Relaxed structures from a DFT study of these cases:
- bis(ethylcyclopentadienyl)ruthenium adsorbed on a full inhibitor layer of ethanol (bound by EtOH → C2H5O* + ½ H2; 5.4 per nm²) on bare Co(0001)
- the reaction Ru(EtCp)2 → C14H17Ru* + H* (by C-H scission; Ru(EtCp)2 = bis(ethylcyclopentadienyl)ruthenium) at a full inhibitor layer of ethanol (bound by EtOH → C2H5O* + ½ H2; 5.4 per nm²) on bare Co(0001)
- the reaction [C2H5O]* + Ru(EtCp)2 → EtCp* + [C2H5O]Ru(EtCp) (Ru(EtCp)2 = bis(ethylcyclopentadienyl)ruthenium) at a full inhibitor layer of ethanol (bound by EtOH → C2H5O* + ½ H2; 5.4 per nm²) on bare Co(0001)
- bis(ethylcyclopentadienyl)ruthenium adsorbed on a full inhibitor layer of ethanol (bound by EtOH → C2H5O* + ½ H2; 5.4 per nm²), less one molecule per cell, on bare Co(0001)
- the reaction Ru(EtCp)2 → C14H17Ru* + H* (by C-H scission; Ru(EtCp)2 = bis(ethylcyclopentadienyl)ruthenium) at a full inhibitor layer of ethanol (bound by EtOH → C2H5O* + ½ H2; 5.4 per nm²), less one molecule per cell, on bare Co(0001)
- the reaction [C2H5O]* + Ru(EtCp)2 → EtCp* + [C2H5O]Ru(EtCp) (Ru(EtCp)2 = bis(ethylcyclopentadienyl)ruthenium) at a full inhibitor layer of ethanol (bound by EtOH → C2H5O* + ½ H2; 5.4 per nm²), less one molecule per cell, on bare Co(0001)

They can include metastable forms and reference structures, such as a clean host or a free molecule. Learned potentials proposed many of the starting structures, and made any amorphous part.

A slab (C30Co112H58O8Ru, net moment 202.2 μB), relaxed in r2SCAN+rVV10 with the first 56 atoms held:
209
Lattice="13.0347 0 0 -6.5174 11.2884 0 0 0 30" pbc="T T F"
Co 3.724 0.537 6
Co 10.242 0.537 6
Co -0.466 1.344 6
Co 6.052 1.344 6
Co 1.862 2.15 6
Co 8.38 2.15 6
Co 4.19 2.957 6
Co 10.707 2.957 6
Co 0 3.763 6
Co 6.517 3.763 6
Co 2.328 4.569 6
Co 8.845 4.569 6
Co -1.862 5.375 6
Co 4.655 5.375 6
Co 0.465 6.182 6
Co 6.983 6.182 6
Co -3.724 6.988 6
Co 2.793 6.988 6
Co -1.397 7.794 6
Co 5.121 7.794 6
Co 0.931 8.601 6
Co 7.448 8.601 6
Co -3.259 9.407 6
Co 3.259 9.407 6
Co -0.931 10.213 6
Co 5.586 10.213 6
Co -5.121 11.02 6
Co 1.397 11.02 6
Co 5.121 0.269 8.001
Co 11.638 0.269 8.001
Co 0.931 1.075 8.001
Co 7.448 1.075 8.001
Co 3.259 1.881 8.001
Co 9.776 1.881 8.001
Co -0.931 2.688 8.001
Co 5.586 2.688 8.001
Co 1.397 3.494 8.001
Co 7.914 3.494 8.001
Co 3.724 4.3 8.001
Co 10.242 4.3 8.001
Co -0.465 5.107 8.001
Co 6.052 5.107 8.001
Co 1.862 5.913 8.001
Co 8.38 5.913 8.001
Co -2.328 6.719 8.001
Co 4.19 6.719 8.001
Co 0 7.526 8.001
Co 6.517 7.526 8.001
Co -4.19 8.332 8.001
Co 2.328 8.332 8.001
Co -1.862 9.138 8.001
Co 4.655 9.138 8.001
Co 0.466 9.945 8.001
Co 6.983 9.945 8.001
Co -3.724 10.751 8.001
Co 2.793 10.751 8.001
Co 10.254 0.548 10.049
Co 3.713 0.564 10.031
Co -0.449 1.343 10.037
Co 0.029 3.787 10.038
Co 8.853 4.568 10.047
Co 4.665 5.392 10.039
Co 0.452 6.207 10.021
Co 6.992 6.192 10.037
Co -3.712 6.984 10.039
Co 2.816 6.998 10.043
Co -3.234 9.436 10.048
Co 1.405 11.033 10.045
Co 6.074 1.353 10.054
Co 8.398 2.142 10.107
Co 1.869 2.162 10.101
Co 4.217 2.963 10.07
Co 10.719 2.963 10.05
Co 6.536 3.786 10.083
Co 2.346 4.565 10.063
Co -1.852 5.384 10.061
Co -1.394 7.803 10.105
Co 5.136 7.795 10.11
Co 0.951 8.608 10.063
Co 7.465 8.61 10.053
Co 3.284 9.437 10.073
Co -0.916 10.206 10.065
Co 5.598 10.213 10.057
Co -5.109 11.024 10.054
Co 5.078 0.273 11.908
Co -0.869 2.704 11.915
Co 1.819 5.927 11.899
Co -4.139 8.348 11.937
Co 11.648 0.256 11.982
Co 0.893 1.116 12.011
Co 3.318 1.92 12.047
Co 9.832 1.942 12.047
Co 5.639 2.694 12.029
Co 7.947 3.463 12.039
Co 10.218 4.271 12.019
Co -0.417 5.111 12.025
Co 5.974 5.128 12.024
Co 8.382 5.881 11.968
Co -2.377 6.749 12.049
Co 0.056 7.546 12.021
Co 6.567 7.59 12.025
Co 2.379 8.351 11.982
Co 6.964 9.917 12.029
Co -3.671 10.78 12.035
Co 2.725 10.763 12.02
Co 7.401 1.064 12.068
Co 1.405 3.511 12.101
Co 3.74 4.324 12.052
Co 4.131 6.715 12.069
Co 4.692 9.122 12.065
Co 0.469 9.963 12.06
Co -1.863 9.144 12.154
H -2.912 8.076 13.098
O 10.277 0.516 13.383
O -1.841 5.355 13.37
O 7.034 6.2 13.363
O -5.12 11.056 13.366
O 6.975 2.522 13.501
O 2.821 3.234 13.465
O 3.672 8.125 13.474
O -0.386 8.82 13.463
H 1.711 6.73 14.642
H 6.194 4.002 14.661
C 7.446 6.356 14.725
C 10.612 0.421 14.763
C 6.79 3.093 14.794
C -1.834 5.411 14.795
H 8.148 7.193 14.774
C 3.2 8.266 14.811
H 2.484 9.098 14.832
C -5.065 11.189 14.785
C 2.895 3.308 14.886
C -0.595 8.822 14.874
H -1.852 10.567 14.945
H 4.541 10.722 14.935
H -0.121 10.893 14.944
H 2.299 0.554 15.023
H 11.379 1.175 14.976
H -1.285 3.353 15.015
H 7.998 5.459 15.02
H 0.534 0.402 15.112
H 10.01 3.65 15.068
H 3.615 4.091 15.15
H 1.116 4.5 15.077
H -0.869 5.826 15.112
H -2.618 6.105 15.117
H -1.425 8.144 15.1
H -4.021 9.332 15.099
H 7.771 3.394 15.183
H 3.278 6.17 15.241
H 7.256 9.217 15.235
H 5.245 1.693 15.29
H 3.294 2.36 15.258
H 0.856 2.762 15.251
C 2.558 6.987 15.288
H 5.727 7.489 15.281
C -0.889 10.225 15.336
H 8.986 1.632 15.449
C -2.051 4.039 15.38
H 0.309 8.432 15.354
H 2.107 11.193 15.401
C 1.538 3.58 15.487
H 4.044 8.539 15.456
C -4.915 9.849 15.455
C 9.398 0.64 15.631
H 5.565 5.761 15.603
C 6.262 6.602 15.623
C 6.107 2.161 15.765
H 6.775 1.377 16.114
H 2.2 7.087 16.316
H -0.897 10.297 16.426
H -2.012 4.077 16.472
H -4.832 9.957 16.539
H 5.76 2.73 16.633
H 1.612 3.675 16.574
H 6.606 6.763 16.646
H 9.662 0.557 16.689
C -3.568 7.179 17.149
H 8.545 5.159 17.478
H -2.244 8.904 17.699
C 9.202 5.946 17.822
H 6.176 8.844 17.787
C -2.64 7.928 17.935
C 6.62 8.658 18.753
Ru 8.541 7.631 19.005
C -3.096 5.937 19.057
C -2.361 7.167 19.119
H -5.161 10.48 19.082
H 8.607 3.441 19.155
H 5.8 6.651 19.315
C 7.528 9.521 19.438
C 6.429 7.494 19.558
H -2.164 4.214 19.863
H -1.718 7.459 19.939
C 8.748 3.961 20.105
C 9.993 4.839 20.073
H 7.858 4.567 20.287
H -2.555 9.916 20.485
H 2.898 0.01 20.739
C 7.212 7.648 20.743
C -5.133 8.902 20.676
H 8.822 3.205 20.887
H -2.869 5.281 21.059
C -3.181 10.422 21.221
H 7.281 6.941 21.557
C -4.258 9.48 21.744
H -2.546 10.778 22.034
H -3.796 8.659 22.299
H -4.89 10.017 22.464

A slab (C30Co112H58O8Ru, net moment 203.9 μB), relaxed in r2SCAN+rVV10 with the first 56 atoms held:
209
Lattice="13.0347 0 0 -6.5174 11.2884 0 0 0 30" pbc="T T F"
Co 3.724 0.537 6
Co 10.242 0.537 6
Co -0.466 1.344 6
Co 6.052 1.344 6
Co 1.862 2.15 6
Co 8.38 2.15 6
Co 4.19 2.957 6
Co 10.707 2.957 6
Co 0 3.763 6
Co 6.517 3.763 6
Co 2.328 4.569 6
Co 8.845 4.569 6
Co -1.862 5.375 6
Co 4.655 5.375 6
Co 0.465 6.182 6
Co 6.983 6.182 6
Co -3.724 6.988 6
Co 2.793 6.988 6
Co -1.397 7.794 6
Co 5.121 7.794 6
Co 0.931 8.601 6
Co 7.448 8.601 6
Co -3.259 9.407 6
Co 3.259 9.407 6
Co -0.931 10.213 6
Co 5.586 10.213 6
Co -5.121 11.02 6
Co 1.397 11.02 6
Co 5.121 0.269 8.001
Co 11.638 0.269 8.001
Co 0.931 1.075 8.001
Co 7.448 1.075 8.001
Co 3.259 1.881 8.001
Co 9.776 1.881 8.001
Co -0.931 2.688 8.001
Co 5.586 2.688 8.001
Co 1.397 3.494 8.001
Co 7.914 3.494 8.001
Co 3.724 4.3 8.001
Co 10.242 4.3 8.001
Co -0.465 5.107 8.001
Co 6.052 5.107 8.001
Co 1.862 5.913 8.001
Co 8.38 5.913 8.001
Co -2.328 6.719 8.001
Co 4.19 6.719 8.001
Co 0 7.526 8.001
Co 6.517 7.526 8.001
Co -4.19 8.332 8.001
Co 2.328 8.332 8.001
Co -1.862 9.138 8.001
Co 4.655 9.138 8.001
Co 0.466 9.945 8.001
Co 6.983 9.945 8.001
Co -3.724 10.751 8.001
Co 2.793 10.751 8.001
Co 10.253 0.546 10.047
Co 3.707 0.565 10.03
Co -0.449 1.342 10.034
Co 6.074 1.348 10.049
Co 10.717 2.962 10.042
Co 0.025 3.791 10.04
Co 4.66 5.386 10.034
Co 0.446 6.208 10.035
Co 6.997 6.186 10.043
Co 2.807 7.002 10.048
Co 5.598 10.211 10.045
Co 1.407 11.032 10.035
Co 8.398 2.141 10.107
Co 1.865 2.161 10.1
Co 4.212 2.962 10.072
Co 6.536 3.78 10.072
Co 2.343 4.566 10.063
Co 8.848 4.573 10.05
Co -1.852 5.387 10.065
Co -3.709 6.981 10.052
Co -1.39 7.803 10.125
Co 5.138 7.792 10.091
Co 0.95 8.597 10.07
Co 7.471 8.607 10.05
Co -3.232 9.434 10.054
Co 3.276 9.432 10.081
Co -0.926 10.203 10.062
Co -5.108 11.021 10.055
Co 5.074 0.278 11.903
Co -0.871 2.699 11.909
Co 1.814 5.926 11.904
Co -4.135 8.343 11.944
Co 11.645 0.248 11.973
Co 0.886 1.102 12.012
Co 3.313 1.919 12.047
Co 9.834 1.936 12.043
Co 5.633 2.695 12.013
Co 7.95 3.472 12.033
Co 10.217 4.267 11.997
Co -0.419 5.111 12.044
Co 5.965 5.114 12.006
Co 8.377 5.886 11.999
Co 4.131 6.706 12.043
Co 6.561 7.578 12.008
Co 2.378 8.358 12.024
Co 4.699 9.117 12.037
Co 6.968 9.908 12.015
Co 0.469 9.97 12.019
Co -3.67 10.78 12.043
Co 2.725 10.764 12.024
Co 7.397 1.069 12.072
Co 1.399 3.503 12.092
Co 3.726 4.32 12.065
Co -2.371 6.74 12.068
Co 0.062 7.557 12.067
Co -1.854 9.144 12.178
H -2.897 8.082 13.102
O 10.285 0.513 13.392
O -1.872 5.306 13.389
O 6.964 6.17 13.368
O 3.742 8.093 13.445
O -5.133 11.034 13.378
O 6.977 2.515 13.47
O 2.793 3.214 13.476
O -0.336 8.925 13.491
C 10.708 0.34 14.739
C 6.689 2.829 14.827
H 9.687 3.573 14.794
H 6.037 3.711 14.837
C -2.015 5.252 14.801
C 6.968 6.271 14.787
H 6.92 8.41 14.751
H 4.647 10.634 14.822
C -5.176 11.173 14.796
H 11.496 1.075 14.946
H 5.148 1.359 14.947
C 2.789 3.228 14.902
H 1.818 6.969 14.875
H 8.536 7.725 14.892
C 3.627 8.111 14.86
C -0.258 9.324 14.855
H -0.753 10.295 14.938
H 3.468 0.068 14.992
H 1.102 0.927 15.032
H -1.645 3.148 14.962
H 1.245 4.718 15.047
H 0.657 3.06 15.134
H -2.777 5.988 15.09
H 3.287 6.005 15.053
H 5.937 6.12 15.138
H 0.801 9.462 15.109
H 3.617 3.865 15.239
H 7.582 5.457 15.19
C 7.501 7.611 15.224
H 3.16 9.056 15.158
H -3.65 9.719 15.217
H -5.997 10.555 15.176
H 2.993 2.214 15.258
H 7.626 3.1 15.33
C 10.629 3.871 15.262
H -1.066 5.552 15.253
C 2.807 6.942 15.343
H 4.638 8.089 15.283
C 1.468 3.726 15.441
C -3.863 10.769 15.422
H 2.244 11.075 15.448
C 6.022 1.67 15.523
H -1.924 8.12 15.484
H 6.704 0.824 15.6
C 9.557 0.489 15.703
H 9.145 1.498 15.661
H -0.342 7.386 15.79
C -0.896 8.325 15.788
H 7.452 7.726 16.31
H 10.521 3.842 16.351
H 2.689 6.968 16.43
H 5.699 1.956 16.528
H 1.494 3.771 16.534
H -3.89 10.929 16.503
H 9.889 0.285 16.726
H -0.905 8.722 16.806
H 5.803 9.614 16.794
H 12.632 0.677 17.078
H 9.101 6.26 17.086
H 5.261 7.033 17.358
H -3.687 8.839 17.507
H 8.08 4.059 17.67
C 5.539 9.222 17.765
H 6.915 5.371 17.929
C -0.059 0.837 18.102
C 8.982 5.975 18.135
C 5.26 7.85 18.064
H 0.945 0.418 18.195
H -0.005 1.914 18.265
C 7.864 4.948 18.268
H -3.101 5.515 18.43
C -3.982 8.56 18.507
H 11.037 0.622 19.011
C 8.8 7.218 18.95
C 5.4 9.987 18.967
C 12.039 0.184 19.11
Ru 7.004 8.499 19.22
H 7.733 4.629 19.303
C 4.957 7.759 19.456
C -4.199 9.43 19.617
H 4.706 6.858 19.995
C 5.05 9.072 20.01
H 12.369 0.41 20.127
C 8.449 7.286 20.341
C -4.539 8.654 20.765
H 8.188 6.438 20.959
H 4.882 9.338 21.043
H -4.749 9.022 21.757

A slab (C16Co112H40O8, net moment 202.6 μB), relaxed in r2SCAN+rVV10 with the first 56 atoms held:
176
Lattice="13.0347 0 0 -6.5174 11.2884 0 0 0 25" pbc="T T F"
Co 3.724 0.537 6
Co 10.242 0.537 6
Co -0.466 1.344 6
Co 6.052 1.344 6
Co 1.862 2.15 6
Co 8.38 2.15 6
Co 4.19 2.957 6
Co 10.707 2.957 6
Co 0 3.763 6
Co 6.517 3.763 6
Co 2.328 4.569 6
Co 8.845 4.569 6
Co -1.862 5.375 6
Co 4.655 5.375 6
Co 0.465 6.182 6
Co 6.983 6.182 6
Co -3.724 6.988 6
Co 2.793 6.988 6
Co -1.397 7.794 6
Co 5.121 7.794 6
Co 0.931 8.601 6
Co 7.448 8.601 6
Co -3.259 9.407 6
Co 3.259 9.407 6
Co -0.931 10.213 6
Co 5.586 10.213 6
Co -5.121 11.02 6
Co 1.397 11.02 6
Co 5.121 0.269 8.001
Co 11.638 0.269 8.001
Co 0.931 1.075 8.001
Co 7.448 1.075 8.001
Co 3.259 1.881 8.001
Co 9.776 1.881 8.001
Co -0.931 2.688 8.001
Co 5.586 2.688 8.001
Co 1.397 3.494 8.001
Co 7.914 3.494 8.001
Co 3.724 4.3 8.001
Co 10.242 4.3 8.001
Co -0.465 5.107 8.001
Co 6.052 5.107 8.001
Co 1.862 5.913 8.001
Co 8.38 5.913 8.001
Co -2.328 6.719 8.001
Co 4.19 6.719 8.001
Co 0 7.526 8.001
Co 6.517 7.526 8.001
Co -4.19 8.332 8.001
Co 2.328 8.332 8.001
Co -1.862 9.138 8.001
Co 4.655 9.138 8.001
Co 0.466 9.945 8.001
Co 6.983 9.945 8.001
Co -3.724 10.751 8.001
Co 2.793 10.751 8.001
Co 10.254 0.546 10.043
Co 3.711 0.565 10.029
Co -0.445 1.343 10.037
Co 6.077 1.353 10.047
Co 10.719 2.961 10.04
Co 0.027 3.792 10.041
Co 8.849 4.575 10.048
Co 4.663 5.39 10.037
Co 0.45 6.209 10.034
Co 6.997 6.19 10.044
Co 2.81 7.003 10.049
Co 7.466 8.609 10.046
Co -3.232 9.435 10.049
Co 5.599 10.213 10.05
Co 1.407 11.035 10.037
Co 8.399 2.146 10.109
Co 1.867 2.162 10.101
Co 4.213 2.964 10.072
Co 6.538 3.786 10.072
Co 2.346 4.569 10.064
Co -1.849 5.383 10.057
Co -3.704 6.986 10.051
Co -1.391 7.803 10.115
Co 5.138 7.794 10.098
Co 0.953 8.598 10.073
Co 3.277 9.432 10.082
Co -0.919 10.209 10.058
Co -5.104 11.024 10.06
Co 5.074 0.289 11.901
Co -0.87 2.7 11.909
Co 1.81 5.93 11.906
Co -4.126 8.347 11.923
Co 11.648 0.25 11.974
Co 0.888 1.103 12.018
Co 3.311 1.917 12.046
Co 9.832 1.938 12.036
Co 5.637 2.698 12.006
Co 7.949 3.48 12.036
Co 10.215 4.268 11.991
Co -0.419 5.112 12.046
Co 5.97 5.118 12.01
Co 8.384 5.901 11.998
Co -2.368 6.749 12.043
Co 4.133 6.706 12.045
Co 6.565 7.587 12.019
Co 2.378 8.357 12.03
Co 4.697 9.12 12.044
Co 6.971 9.911 12.02
Co 0.478 9.967 12.027
Co -3.67 10.767 12.049
Co 2.724 10.765 12.021
Co 7.398 1.069 12.072
Co 1.4 3.506 12.093
Co 3.729 4.319 12.064
Co 0.049 7.557 12.071
Co -1.854 9.152 12.107
O 10.286 0.515 13.385
O -1.888 5.343 13.381
O 6.974 6.178 13.376
O -5.131 11.037 13.389
O 6.978 2.514 13.473
O 2.796 3.212 13.476
O 3.747 8.09 13.456
O -0.433 8.924 13.468
C 10.647 0.324 14.746
H 5.103 1.335 14.846
C 6.645 2.806 14.823
H -1.573 3.111 14.787
H 9.743 3.499 14.761
H 5.999 3.693 14.826
C -1.992 5.208 14.793
C 7.063 6.217 14.793
H -4.333 7.591 14.8
C -0.342 9.314 14.833
H 4.576 10.616 14.838
C -5.212 11.137 14.808
C 2.786 3.211 14.901
H 1.833 6.925 14.862
C 3.626 8.091 14.87
H 7.12 8.36 14.923
H -0.855 10.273 14.936
H 11.424 1.052 15.006
H 1.244 4.702 15.042
H 3.314 5.976 15.026
H 3.425 0.024 15.103
H 1.076 0.888 15.066
H 0.655 3.046 15.125
H 7.651 5.353 15.122
H -2.763 5.901 15.149
H 0.719 9.468 15.066
H -6.053 10.523 15.148
H 2.982 2.192 15.248
H 3.614 3.84 15.249
C 10.707 3.792 15.186
H -1.037 5.507 15.233
H 6.05 6.115 15.204
H 3.138 9.023 15.174
H -3.695 9.663 15.192
C 2.821 6.902 15.332
C 7.71 7.501 15.252
H 4.636 8.08 15.302
H 2.15 11.051 15.346
H 7.564 3.062 15.366
C 1.464 3.71 15.438
C 5.946 1.639 15.472
H -1.971 8.068 15.472
C -3.921 10.695 15.456
C 9.445 0.467 15.649
H 6.624 0.792 15.571
H 9.032 1.473 15.581
H -0.368 7.361 15.734
C -0.941 8.287 15.76
H 10.673 3.69 16.275
H 7.809 7.524 16.341
H 2.701 6.905 16.419
H 5.571 1.911 16.463
H 1.486 3.755 16.53
H -3.988 10.779 16.545
H 9.718 0.269 16.689
H -0.939 8.667 16.785

A slab (C30Co112H58O8Ru, net moment 202.3 μB), relaxed in r2SCAN+rVV10 with the first 56 atoms held:
209
Lattice="13.0347 0 0 -6.5174 11.2884 0 0 0 30" pbc="T T F"
Co 3.724 0.537 6
Co 10.242 0.537 6
Co -0.466 1.344 6
Co 6.052 1.344 6
Co 1.862 2.15 6
Co 8.38 2.15 6
Co 4.19 2.957 6
Co 10.707 2.957 6
Co 0 3.763 6
Co 6.517 3.763 6
Co 2.328 4.569 6
Co 8.845 4.569 6
Co -1.862 5.375 6
Co 4.655 5.375 6
Co 0.465 6.182 6
Co 6.983 6.182 6
Co -3.724 6.988 6
Co 2.793 6.988 6
Co -1.397 7.794 6
Co 5.121 7.794 6
Co 0.931 8.601 6
Co 7.448 8.601 6
Co -3.259 9.407 6
Co 3.259 9.407 6
Co -0.931 10.213 6
Co 5.586 10.213 6
Co -5.121 11.02 6
Co 1.397 11.02 6
Co 5.121 0.269 8.001
Co 11.638 0.269 8.001
Co 0.931 1.075 8.001
Co 7.448 1.075 8.001
Co 3.259 1.881 8.001
Co 9.776 1.881 8.001
Co -0.931 2.688 8.001
Co 5.586 2.688 8.001
Co 1.397 3.494 8.001
Co 7.914 3.494 8.001
Co 3.724 4.3 8.001
Co 10.242 4.3 8.001
Co -0.465 5.107 8.001
Co 6.052 5.107 8.001
Co 1.862 5.913 8.001
Co 8.38 5.913 8.001
Co -2.328 6.719 8.001
Co 4.19 6.719 8.001
Co 0 7.526 8.001
Co 6.517 7.526 8.001
Co -4.19 8.332 8.001
Co 2.328 8.332 8.001
Co -1.862 9.138 8.001
Co 4.655 9.138 8.001
Co 0.466 9.945 8.001
Co 6.983 9.945 8.001
Co -3.724 10.751 8.001
Co 2.793 10.751 8.001
Co 3.718 0.56 10.019
Co -0.47 1.35 10.006
Co 0.01 3.785 10.03
Co 0.449 6.199 10.027
Co 6.988 6.177 10.049
Co 2.806 7 10.044
Co 5.598 10.221 10.042
Co 10.254 0.557 10.064
Co 6.086 1.381 10.071
Co 8.394 2.148 10.095
Co 1.876 2.171 10.051
Co 4.226 2.966 10.126
Co 10.699 2.967 10.058
Co 6.531 3.771 10.096
Co 2.351 4.572 10.058
Co 8.846 4.572 10.069
Co -1.866 5.384 10.059
Co 4.666 5.386 10.078
Co -3.717 7.001 10.063
Co -1.395 7.794 10.089
Co 5.124 7.798 10.075
Co 0.949 8.612 10.067
Co 7.462 8.603 10.064
Co -3.23 9.425 10.056
Co 3.272 9.432 10.069
Co -0.912 10.224 10.057
Co -5.109 11.016 10.052
Co 1.402 11.039 10.072
Co 5.06 0.309 11.911
Co 0.892 1.087 11.891
Co -0.887 2.696 11.903
Co 1.81 5.935 11.905
Co 11.687 0.254 12.007
Co 3.21 1.885 12.03
Co 1.382 3.523 12.032
Co 7.939 3.47 12.012
Co 10.242 4.272 12.016
Co -0.428 5.12 12.014
Co 8.41 5.931 11.981
Co -2.355 6.746 12.046
Co 4.133 6.709 12.038
Co 0.051 7.558 12.036
Co 6.522 7.587 11.978
Co 2.386 8.323 12.012
Co -4.126 8.383 11.993
Co -1.813 9.148 12.015
Co 4.703 9.124 12.042
Co 0.492 9.942 12.041
Co -3.726 10.76 12.021
Co 2.79 10.757 11.986
Co 7.434 1.03 12.088
Co 9.815 1.911 12.09
Co 5.583 2.693 12.119
Co 3.678 4.327 12.075
Co 6.001 5.111 12.062
Co 6.995 9.939 12.052
O -1.846 5.316 13.437
O 7.067 6.321 13.371
O 10.448 0.578 13.522
O 2.685 3.156 13.487
O 3.691 8.25 13.506
O -0.484 8.856 13.464
O -4.729 9.91 13.546
C 8.019 2.284 13.93
C 7.076 3.394 13.966
C 7.263 1.065 14.148
C 5.766 2.845 14.214
C 5.88 1.435 14.29
H 9.04 2.398 14.265
H 7.36 4.38 14.288
H -1.71 10.871 14.358
H 1.302 0.379 14.491
H 4.91 3.413 14.549
H 7.684 0.159 14.566
H 11.194 2.187 14.57
H 2.634 9.641 14.59
H 12.118 0.705 14.728
H 3.845 1.006 14.651
C 11.097 1.099 14.693
H -0.789 4.087 14.688
H 1.437 5.116 14.721
C 7.357 6.64 14.728
H 7.895 7.594 14.741
C 2.251 3.146 14.842
C -1.407 4.993 14.752
H -2.374 7.504 14.763
C 3.336 8.817 14.767
C -4.922 10.639 14.753
C 4.816 0.558 14.857
H 1.286 2.622 14.896
C -0.529 8.594 14.865
H -0.758 5.8 15.109
H 8.039 5.883 15.129
H 2 7.2 15.138
H 5.42 7.446 15.098
H 0.1 7.724 15.066
H 6.175 9.787 15.065
H -2.585 9.192 15.194
H 4.236 9.255 15.211
H 9.795 4.015 15.348
H 3.102 5.058 15.289
C -1.939 8.326 15.337
H -3.967 10.702 15.284
H 2.971 2.58 15.448
C 2.134 4.557 15.351
H -0.079 9.443 15.392
H 5.57 5.735 15.505
C 6.084 6.701 15.53
C -2.548 4.775 15.72
C 2.728 7.79 15.691
C 7.069 10.014 15.651
H -3.105 5.695 15.895
C 10.383 0.788 15.991
H 9.354 1.15 16.008
H 3.478 7.112 16.096
H 7.43 9.094 16.108
H 3.847 11.008 16.2
C 5.007 0.355 16.366
H 1.785 4.584 16.387
H -1.937 8.058 16.398
H 2.216 8.283 16.521
H 6.795 10.707 16.452
H 7.152 4.132 16.566
H 6.29 6.959 16.572
H -0.681 10.972 16.581
H -2.147 4.435 16.679
H 10.924 1.275 16.809
H -2.403 11.227 16.839
H 5.17 1.353 16.852
H 4.478 3.985 16.874
C 7.118 3.696 17.553
O 1.076 11.08 17.809
Ru 6.909 1.586 17.916
H 9.266 3.157 17.935
C 4.554 3.917 17.962
H 2.634 9.78 18.059
H 3.842 3.145 18.277
C 8.241 3.157 18.274
C 5.94 3.498 18.327
H 3.161 5.555 18.3
H 4.858 6.043 18.284
C 4.169 5.256 18.595
C 2.132 10.594 18.601
H 9.401 0.092 18.764
C 7.756 2.623 19.513
C 6.327 2.813 19.526
H 4.202 5.194 19.684
H 0.891 9.281 19.776
C 1.617 10.08 19.933
H 8.351 2.171 20.293
H 5.652 2.503 20.311
H 2.434 9.693 20.547
H 1.12 10.888 20.475
